Relaxed point defects in LaNb2Al4 (I4/mmm)

Each is one defect in a periodic cell, named by the atoms that it adds and removes. Nearby atoms may have rearranged, and its site needn't be the most stable one. Unless it was free, the lattice is the bulk crystal's, which may come from another functional.

One La vacancy (Al32La7Nb16), relaxed in r2SCAN:
55
Lattice="0 0 10.9377 7.0459 -7.0459 -5.4688 7.0459 7.0459 5.4688" pbc="T T T"
Al 5.695 -5.695 -2.729
La 3.523 -3.523 -2.734
Nb 7.046 -3.529 -1.347
Al 4.865 -4.865 0
Al 4.813 -2.16 0
Al 9.278 -2.16 0
Al 1.872 -1.872 0
La 7.046 0 0
Nb 7.046 -3.529 1.347
Nb 3.549 0 1.396
Nb 10.543 0 1.396
Al 5.695 -5.695 2.729
La 3.523 -3.523 2.734
Al 1.351 -1.351 2.74
Al 5.69 -1.356 2.734
Al 8.402 -1.356 2.734
Al 1.351 1.351 2.74
Al 5.69 1.356 2.734
Al 8.402 1.356 2.734
La 3.523 3.523 2.734
Nb 7.046 -3.497 4.073
Nb 3.517 0 4.122
Nb 10.574 0 4.122
Nb 7.046 3.497 4.073
Al 5.174 -5.174 5.469
Al 2.18 -2.18 5.469
Al 4.886 -2.232 5.469
Al 9.206 -2.232 5.469
La 0 0 5.469
La 7.046 0 5.469
Al 2.18 2.18 5.469
Al 4.886 2.232 5.469
Al 9.206 2.232 5.469
Al 5.174 5.174 5.469
Nb 3.517 0 6.816
Nb 10.574 0 6.816
Nb 7.046 -3.497 6.865
Nb 7.046 3.497 6.865
Al 1.351 -1.351 8.197
Al 5.69 -1.356 8.203
Al 8.402 -1.356 8.203
Al 1.351 1.351 8.197
Al 5.69 1.356 8.203
Al 8.402 1.356 8.203
La 3.523 3.523 8.203
Al 5.695 5.695 8.209
Nb 3.549 0 9.542
Nb 10.543 0 9.542
Nb 7.046 3.529 9.591
Al 1.872 1.872 10.938
Al 4.813 2.16 10.938
Al 9.278 2.16 10.938
Al 4.865 4.865 10.938
Nb 7.046 3.529 12.285
Al 5.695 5.695 13.666

One Nb vacancy (Al32La8Nb15), relaxed in r2SCAN:
55
Lattice="0 0 10.9377 7.0459 -7.0459 -5.4688 7.0459 7.0459 5.4688" pbc="T T T"
La 6.97 -6.928 -5.234
La 3.768 -3.749 -2.811
Al 8.413 -5.644 -2.61
Nb 7.03 -3.49 -1.352
Al 9.203 -4.885 -0.031
Al 4.843 -2.168 -0.01
Al 9.207 -2.196 -0.035
La 7.044 -0.029 0.054
Nb 10.485 -0.037 1.341
Nb 7.041 -3.511 1.374
Nb 3.483 0.053 1.378
La 10.53 -3.56 2.671
Al 5.668 -5.665 2.751
Al 5.681 -1.351 2.776
Al 8.374 -1.355 2.788
Al 12.673 -1.378 2.76
Al 5.682 1.359 2.779
Al 8.392 1.379 2.773
Nb 7.038 -3.52 4.128
Nb 3.504 0.009 4.097
Nb 10.551 0.029 4.088
Nb 7.032 3.522 4.108
Al 9.248 -2.15 5.359
Al 4.848 -2.131 5.356
La 14.036 0.044 5.416
Al 4.885 2.155 5.424
Al 9.198 2.197 5.44
Al 4.89 4.876 5.433
Al 9.163 4.919 5.419
La 7.053 -0.022 5.563
Al 11.889 2.2 5.564
Nb 3.55 -0.034 6.832
Nb 10.532 -0.037 6.814
Nb 7.035 3.531 6.841
Al 7.112 -3.476 6.85
La 10.595 -3.483 8.121
Al 1.312 1.304 8.247
Al 5.681 1.357 8.238
Al 8.389 1.357 8.237
La 10.508 3.572 8.168
Al 8.364 5.718 8.24
Al 5.654 -1.346 8.316
Al 8.416 -1.33 8.323
Nb 3.515 -0.001 9.581
Nb 10.556 -0.001 9.59
Nb 7.028 3.527 9.566
Al 11.841 2.193 10.712
Al 2.193 2.156 10.816
Al 4.886 2.159 10.908
Al 9.172 2.178 10.904
Al 4.885 4.874 10.897
Al 9.189 4.892 10.964
Nb 7.045 3.524 12.302
Al 8.494 5.593 13.692
Al 5.747 5.728 13.72

One Al vacancy (Al31La8Nb16), relaxed in r2SCAN:
55
Lattice="0 0 10.9377 7.0459 -7.0459 -5.4688 7.0459 7.0459 5.4688" pbc="T T T"
Nb 7.04 -3.519 -1.383
Al 4.873 -2.185 0
Al 9.287 -2.22 0
La 7.096 -0.063 0
Nb 7.04 -3.519 1.383
Nb 3.539 -0.059 1.378
Nb 10.567 -0.004 1.376
La 3.534 -3.512 2.734
Al 5.696 -1.35 2.734
Al 8.403 -1.347 2.745
Al 12.722 1.328 2.75
Al 5.699 1.357 2.724
Al 8.408 1.363 2.734
Al 1.316 1.316 2.858
Nb 6.987 -3.507 4.09
Nb 3.527 -0.005 4.085
Nb 10.558 -0.005 4.105
Nb 7.042 3.521 4.093
Al 4.861 -2.173 5.469
Al 9.14 -2.125 5.469
La 6.982 0.05 5.469
Al 2.145 2.145 5.469
Al 4.826 2.241 5.469
Al 9.21 2.162 5.469
Al 11.914 2.166 5.469
Al 9.196 4.869 5.469
Al 4.969 4.969 5.469
Nb 6.987 -3.507 6.847
Nb 10.558 -0.005 6.833
Nb 7.042 3.521 6.845
Nb 3.527 -0.005 6.852
Al 1.316 1.316 8.08
La 3.534 -3.512 8.203
Al 5.696 -1.35 8.203
Al 8.403 -1.347 8.193
Al 12.722 1.328 8.188
Al 5.699 1.357 8.214
Al 8.408 1.363 8.203
Al 5.664 5.664 8.17
Al 8.374 5.676 8.219
La 3.458 3.458 8.36
Nb 3.539 -0.059 9.559
Nb 10.567 -0.004 9.562
Nb 7.04 3.512 9.574
La 0.22 0.22 10.938
Al 4.921 2.094 10.938
Al 11.915 2.15 10.938
Al 9.208 2.164 10.938
Al 4.854 4.854 10.938
Al 9.212 4.868 10.938
La 7.001 7.001 10.938
Nb 7.04 3.512 12.301
La 3.458 3.458 13.515
Al 5.664 5.664 13.706
Al 8.374 5.676 13.657
